Relaxed structures from a DFT study of the aqueous cleavage of the Si-F bond of Si(SiH3)3-F (a cluster model of silicon after a halogen's etch) by water (helped by F⁻); 3 further explicit waters

They can include metastable forms and fragments. Learned potentials proposed many of the starting structures.

The reactants' complex (2 F, 17 H, 4 O and 4 Si atoms, charge -1, singlet), relaxed in B3LYP-D4 in a continuum of water:
27
pbc="F F F"
Si -0.915 1.793 -0.317
Si 0.128 0.757 -2.148
Si 2.464 0.56 -1.981
Si -0.935 -1.177 -2.952
F -0.079 1.862 -3.401
O -1.656 -1.891 1.254
F -0.453 -0.944 3.326
O -1.348 1.458 3.771
O 0.453 -0.983 -0.258
O 1.739 -0.363 2.09
H -1.438 3.133 -0.711
H -2.061 0.986 0.175
H 0.037 1.992 0.807
H 2.913 -0.812 -2.337
H 2.933 0.86 -0.603
H 3.131 1.515 -2.909
H -1.607 -0.895 -4.252
H -1.967 -1.664 -2.001
H 0.047 -2.27 -3.176
H -1.686 -2.856 1.339
H -0.354 -1.36 0.17
H -0.89 2.017 3.128
H -1.007 0.538 3.593
H 1.011 -0.723 0.516
H -1.225 -1.564 2.099
H 1.852 0.597 2.158
H 0.914 -0.566 2.622

The products' complex (2 F, 17 H, 4 O and 4 Si atoms, charge -1, singlet), relaxed in B3LYP-D4 in a continuum of water:
27
pbc="F F F"
Si -2.442 1.5 1.102
Si -0.263 0.638 1.324
Si -0.203 -0.871 3.129
Si 1.265 2.384 1.683
F -0.112 -1.673 -3.549
O -1.016 -2.208 -1.12
F 2.16 -2.011 -3.355
O -0.213 0.944 -2.732
O 0.21 -0.11 -0.097
O 2.81 -0.647 -1.01
H -2.866 2.147 2.372
H -3.405 0.411 0.783
H -2.506 2.51 0.011
H -0.618 -0.175 4.378
H 1.167 -1.418 3.324
H -1.131 -2.011 2.896
H 2.648 1.857 1.819
H 1.237 3.351 0.554
H 0.904 3.103 2.934
H -0.296 -0.918 -0.415
H -1.982 -2.121 -1.106
H -0.214 0.043 -3.122
H -0.038 0.769 -1.787
H 1.112 -1.866 -3.46
H -0.753 -2.066 -2.066
H 2.622 -1.129 -1.84
H 1.922 -0.435 -0.651

An intermediate (2 F, 17 H, 4 O and 4 Si atoms, charge -1, singlet), relaxed in B3LYP-D4 in a continuum of water:
27
pbc="F F F"
Si 2.328 -0.918 -0.88
Si 1.753 1.217 -0.104
Si 1.243 1.387 2.175
Si 0.442 2.51 -1.553
F 3.25 2.023 -0.177
O -0.761 -2.077 1.373
F -0.252 0.138 0.002
O -2.565 1.151 0.893
O -1.661 -0.971 -2.049
O -2.343 -3.268 -0.523
H 1.57 -1.265 -2.111
H 3.78 -1.011 -1.209
H 2.038 -1.957 0.144
H -0.046 2.1 2.385
H 1.131 0.044 2.804
H 2.293 2.141 2.919
H 1.228 3.622 -2.161
H -0.709 3.121 -0.836
H -0.096 1.685 -2.667
H 0.078 -2.551 1.474
H -0.524 -1.246 0.891
H -2.331 1.788 1.585
H -1.697 0.813 0.572
H -1.121 -0.531 -1.358
H -1.97 -1.792 -1.61
H -3.256 -3.251 -0.199
H -1.801 -2.902 0.22

An intermediate (2 F, 17 H, 4 O and 4 Si atoms, charge -1, singlet), relaxed in B3LYP-D4 in a continuum of water:
27
pbc="F F F"
Si 1.619 -0.204 -2.617
Si -0.325 0.329 -1.407
Si -1.779 -1.406 -0.766
Si -1.06 2.551 -1.212
F -1.203 0.314 -3.029
O 1.514 -1.984 1.18
F 2.258 2.079 0.507
O 0.56 0.418 0.252
O -0.024 -1.649 3.434
O -1.048 0.687 2.414
H 1.41 -1.415 -3.464
H 2.819 -0.468 -1.771
H 1.986 0.898 -3.553
H -1.57 -1.939 0.609
H -1.665 -2.562 -1.702
H -3.197 -0.947 -0.842
H -2.546 2.612 -1.337
H -0.705 3.231 0.065
H -0.514 3.39 -2.319
H 1.008 -1.952 2.03
H 2.447 -1.954 1.439
H 0.961 -0.441 0.537
H 1.517 1.351 0.396
H -0.456 -0.806 3.146
H -0.746 -2.294 3.495
H -0.796 1.484 2.904
H -0.464 0.678 1.61
